Relaxed structures: Pnma GeS(001) on Fm-3m BaO(100)

3 cells of GeS(001) on 8 of BaO(100), with [010] along [001]; the film is strained by +4.9% and +2.1% in the plane and −2.9% along its normal. The learned potential PET-MAD placed the film on the substrate, for up to three pairs of terminations. DFT then relaxed up to 6 Å on each side of the interface, with the rest of the substrate held and the rest of the film rigid, and the same atoms of each slab alone.

The interface (56 Ba, 60 Ge, 56 O and 60 S atoms), relaxed in r2SCAN+rVV10:
232
Lattice="7.8013 7.8013 0 -7.8013 7.8013 0 0 0 53.76" pbc="T T F"
Ba -0.001 3.9 6.524
Ba 3.9 3.899 6.524
Ba -3.901 7.8 6.524
Ba -0.001 7.8 6.524
Ba 3.9 7.8 6.524
Ba 7.801 7.8 6.524
Ba 0 11.701 6.524
Ba 3.9 11.701 6.524
O -1.955 5.843 6.662
O 1.946 5.843 6.662
O -5.856 9.743 6.662
O -1.955 9.743 6.662
O 1.945 9.743 6.662
O 5.846 9.743 6.662
O -1.955 13.644 6.662
O 1.946 13.644 6.662
O -0.007 3.905 9.196
O 3.893 3.905 9.196
O -3.908 7.806 9.196
O -0.007 7.806 9.196
O 3.893 7.806 9.196
O 7.794 7.806 9.196
O -0.007 11.706 9.196
O 3.893 11.706 9.196
Ba -1.947 1.954 9.254
Ba 1.953 1.954 9.254
Ba -5.848 5.855 9.254
Ba -1.947 5.855 9.254
Ba 1.953 5.855 9.254
Ba 5.854 5.855 9.254
Ba -1.947 9.755 9.254
Ba 1.953 9.755 9.254
Ba 0 0 12.034
O -1.95 1.95 12.034
O 1.95 1.95 12.034
Ba -3.901 3.901 12.034
Ba 0 3.901 12.034
Ba 3.901 3.901 12.034
O -5.851 5.851 12.034
O -1.95 5.851 12.034
O 1.95 5.851 12.034
O 5.851 5.851 12.034
Ba -3.901 7.801 12.034
Ba 0 7.801 12.034
Ba 3.901 7.801 12.034
O -1.95 9.752 12.034
O 1.95 9.752 12.034
Ba 0 11.702 12.034
O 0 0 14.792
Ba -1.95 1.95 14.792
Ba 1.95 1.95 14.792
O -3.901 3.901 14.792
O 0 3.901 14.792
O 3.901 3.901 14.792
Ba -5.851 5.851 14.792
Ba -1.95 5.851 14.792
Ba 1.95 5.851 14.792
Ba 5.851 5.851 14.792
O -3.901 7.801 14.792
O 0 7.801 14.792
O 3.901 7.801 14.792
Ba -1.95 9.752 14.792
Ba 1.95 9.752 14.792
O 0 11.702 14.792
Ba 0 0 17.551
O -1.95 1.95 17.551
O 1.95 1.95 17.551
Ba -3.901 3.901 17.551
Ba 0 3.901 17.551
Ba 3.901 3.901 17.551
O -5.851 5.851 17.551
O -1.95 5.851 17.551
O 1.95 5.851 17.551
O 5.851 5.851 17.551
Ba -3.901 7.801 17.551
Ba 0 7.801 17.551
Ba 3.901 7.801 17.551
O -1.95 9.752 17.551
O 1.95 9.752 17.551
Ba 0 11.702 17.551
Ba 1.915 9.755 20.237
Ba -1.916 1.939 20.328
Ba 1.959 5.821 20.331
Ba -5.877 5.88 20.337
Ba -1.955 5.852 20.328
Ba -5.825 9.729 20.322
Ba -1.987 9.787 20.326
Ba -1.936 13.635 20.315
O -3.881 3.922 20.375
O -0.01 3.93 20.431
O -7.788 7.802 20.397
O -0.051 7.773 20.373
O 3.886 7.817 20.372
O -3.903 11.688 20.38
O 0.007 11.708 20.415
O -3.853 7.759 20.457
O 1.918 9.791 22.809
O -1.807 1.913 22.856
O 2.085 5.734 22.868
O -5.788 5.843 22.897
O -5.805 9.719 22.923
O -1.923 9.788 22.886
O -1.915 13.644 22.903
Ba 3.907 7.74 22.998
Ba -0.004 8.022 22.992
Ba 3.697 11.57 22.962
Ba 0.226 3.731 23.123
Ba 7.752 7.763 23.15
Ba -4.022 7.89 23.228
Ba -3.816 11.72 23.166
Ba -0.015 11.751 23.192
O -1.865 6.045 23.514
Ge -1.913 5.205 25.071
Ge 1.681 7.229 25.64
Ge 4.317 9.792 25.741
S -2.973 6.712 26.516
S 0.764 5.305 26.561
S 0.057 8.831 26.617
S 2.69 11.396 26.605
Ge 2.504 3.679 26.987
S 3.545 7.857 27.035
Ge -0.091 0.922 27.129
S -1.695 2.603 27.051
Ge 5.229 6.111 27.215
Ge -3.746 4.948 28.136
Ge -1.212 7.422 28.138
Ge 1.488 9.973 28.261
S 1.225 2.382 28.582
S 3.729 4.924 28.687
S -5.479 6.466 28.736
S -2.819 9.111 28.747
S -0.201 11.636 28.698
S 6.437 7.466 28.817
Ge -0.489 4.057 29.298
Ge 4.761 9.235 29.333
Ge 2.098 6.659 29.397
Ge -4.321 7.961 30.323
Ge -1.698 10.557 30.327
Ge 0.873 13.12 30.329
S -1.506 2.523 30.896
S 1.057 5.086 30.926
S 3.647 7.683 30.942
S -0.057 8.852 30.943
S 2.554 11.456 30.94
S -2.67 6.269 30.958
Ge 0.136 0.848 31.49
Ge 2.736 3.448 31.49
Ge 5.337 6.048 31.49
Ge -3.763 4.746 32.536
Ge -1.163 7.347 32.536
Ge 1.438 9.947 32.536
S 1.236 2.356 33.075
S 3.837 4.956 33.075
S -5.446 6.443 33.093
S 6.437 7.557 33.075
S -2.845 9.043 33.093
S -0.245 11.644 33.093
Ge -0.453 4.046 33.625
Ge 2.148 6.646 33.625
Ge 4.748 9.247 33.625
Ge -4.348 7.947 34.676
Ge -1.748 10.547 34.676
Ge 0.853 13.148 34.676
S -1.548 2.54 35.211
S 1.053 5.14 35.211
S -2.664 6.253 35.231
S 3.653 7.74 35.211
S -0.063 8.854 35.231
S 2.537 11.454 35.231
Ge 0.136 0.848 35.772
Ge 2.736 3.448 35.772
Ge 5.337 6.048 35.772
Ge -3.763 4.746 36.819
Ge -1.163 7.347 36.819
Ge 1.438 9.947 36.819
S 1.236 2.356 37.358
S 3.837 4.956 37.358
S -5.446 6.443 37.376
S 6.437 7.557 37.358
S -2.845 9.043 37.376
S -0.245 11.644 37.376
Ge -0.453 4.046 37.908
Ge 2.148 6.646 37.908
Ge 4.748 9.247 37.908
Ge -4.348 7.947 38.959
Ge -1.748 10.547 38.959
Ge 0.853 13.148 38.959
S -1.548 2.54 39.493
S 1.053 5.14 39.493
S -2.664 6.253 39.514
S 3.653 7.74 39.493
S -0.063 8.854 39.514
S 2.537 11.454 39.514
Ge 0.136 0.848 40.055
Ge 2.736 3.448 40.055
Ge 5.337 6.048 40.055
Ge -3.763 4.746 41.101
Ge -1.163 7.347 41.101
Ge 1.438 9.947 41.101
S 1.236 2.356 41.64
S 3.837 4.956 41.64
S 6.437 7.557 41.64
S -5.439 6.433 41.678
S -2.838 9.034 41.678
S -0.238 11.634 41.678
Ge -0.412 4.004 42.36
Ge 2.188 6.604 42.36
Ge 4.788 9.205 42.36
Ge -4.402 7.996 43.235
Ge -1.801 10.597 43.235
Ge 0.799 13.197 43.235
S -1.472 2.463 43.935
S 1.128 5.064 43.935
S 3.729 7.664 43.935
S -2.725 6.32 43.965
S -0.125 8.921 43.965
S 2.476 11.521 43.965
Ge 0.214 0.773 44.392
Ge 2.814 3.374 44.392
Ge 5.414 5.974 44.392
Ge -3.874 4.87 45.537
Ge -1.273 7.47 45.537
Ge 1.327 10.071 45.537
S -5.584 6.58 45.945
S -2.984 9.181 45.945
S -0.383 11.781 45.945
S 1.359 2.229 45.998
S 3.96 4.829 45.998
S 6.56 7.43 45.998
Ge -4.979 8.577 47.222
Ge -2.378 11.177 47.222
Ge 0.222 13.778 47.222

The strained slab of Pnma GeS(001) alone (60 Ge and 60 S atoms), relaxed in r2SCAN+rVV10:
120
Lattice="7.8013 7.8013 0 -7.8013 7.8013 0 0 0 35.84" pbc="T T F"
Ge -1.034 4.618 7.088
Ge 1.567 7.218 7.09
Ge 4.167 9.82 7.089
S -2.512 6.096 8.238
S 0.088 8.698 8.238
S 2.688 11.298 8.239
S -1.678 2.662 8.407
S 0.922 5.262 8.406
S 3.523 7.864 8.407
Ge 0.044 0.943 8.709
Ge 2.645 3.543 8.709
Ge 5.244 6.144 8.709
Ge -3.658 4.642 9.854
Ge -1.058 7.242 9.854
Ge 1.542 9.843 9.854
S 1.229 2.359 10.293
S 3.829 4.959 10.293
S -5.344 6.327 10.28
S 6.429 7.56 10.293
S -2.743 8.927 10.28
S -0.142 11.529 10.279
Ge -0.466 4.05 10.977
Ge 2.135 6.651 10.976
Ge 4.735 9.251 10.977
Ge -4.275 7.858 11.861
Ge -1.673 10.46 11.861
Ge 0.926 13.06 11.862
S -1.516 2.499 12.537
S 1.086 5.1 12.536
S 3.686 7.699 12.537
S -2.627 6.21 12.581
S -0.026 8.81 12.581
S 2.574 11.411 12.581
Ge 0.157 0.824 13.119
Ge 2.757 3.424 13.119
Ge 5.358 6.025 13.119
Ge -3.743 4.723 14.165
Ge -1.142 7.323 14.165
Ge 1.458 9.924 14.165
S 1.257 2.332 14.705
S 3.857 4.932 14.705
S -5.425 6.419 14.723
S 6.458 7.533 14.705
S -2.825 9.02 14.723
S -0.224 11.62 14.723
Ge -0.432 4.022 15.255
Ge 2.168 6.623 15.255
Ge 4.769 9.223 15.255
Ge -4.328 7.923 16.306
Ge -1.727 10.524 16.306
Ge 0.873 13.124 16.306
S -1.527 2.516 16.84
S 1.074 5.116 16.84
S 3.674 7.717 16.84
S -2.643 6.229 16.86
S -0.043 8.83 16.86
S 2.558 11.43 16.86
Ge 0.157 0.824 17.402
Ge 2.757 3.424 17.402
Ge 5.358 6.025 17.402
Ge -3.743 4.723 18.448
Ge -1.142 7.323 18.448
Ge 1.458 9.924 18.448
S 1.257 2.332 18.987
S 3.857 4.932 18.987
S -5.425 6.419 19.005
S 6.458 7.533 18.987
S -2.825 9.02 19.005
S -0.224 11.62 19.005
Ge -0.432 4.022 19.537
Ge 2.168 6.623 19.537
Ge 4.769 9.223 19.537
Ge -4.328 7.923 20.588
Ge -1.727 10.524 20.588
Ge 0.873 13.124 20.588
S -1.527 2.516 21.122
S 1.074 5.116 21.122
S -2.643 6.229 21.143
S 3.674 7.717 21.122
S -0.043 8.83 21.143
S 2.558 11.43 21.143
Ge 0.157 0.824 21.684
Ge 2.757 3.424 21.684
Ge 5.358 6.025 21.684
Ge -3.743 4.723 22.73
Ge -1.142 7.323 22.73
Ge 1.458 9.924 22.73
S 1.257 2.332 23.27
S 3.857 4.932 23.27
S -5.418 6.41 23.307
S 6.458 7.533 23.27
S -2.818 9.01 23.307
S -0.217 11.611 23.307
Ge -0.392 3.98 23.99
Ge 2.209 6.58 23.99
Ge 4.809 9.181 23.99
Ge -4.381 7.973 24.864
Ge -1.781 10.573 24.864
Ge 0.82 13.174 24.864
S -1.451 2.439 25.564
S 1.149 5.04 25.564
S -2.704 6.297 25.595
S 3.749 7.64 25.564
S -0.104 8.897 25.595
S 2.497 11.498 25.595
Ge 0.234 0.75 26.021
Ge 2.835 3.35 26.021
Ge 5.435 5.951 26.021
Ge -3.853 4.846 27.166
Ge -1.253 7.447 27.166
Ge 1.348 10.047 27.166
S 1.38 2.205 27.628
S 3.98 4.806 27.628
S -5.564 6.556 27.575
S 6.581 7.406 27.628
S -2.963 9.157 27.575
S -0.363 11.757 27.575
Ge -4.958 8.553 28.852
Ge -2.358 11.154 28.852
Ge 0.242 13.754 28.852
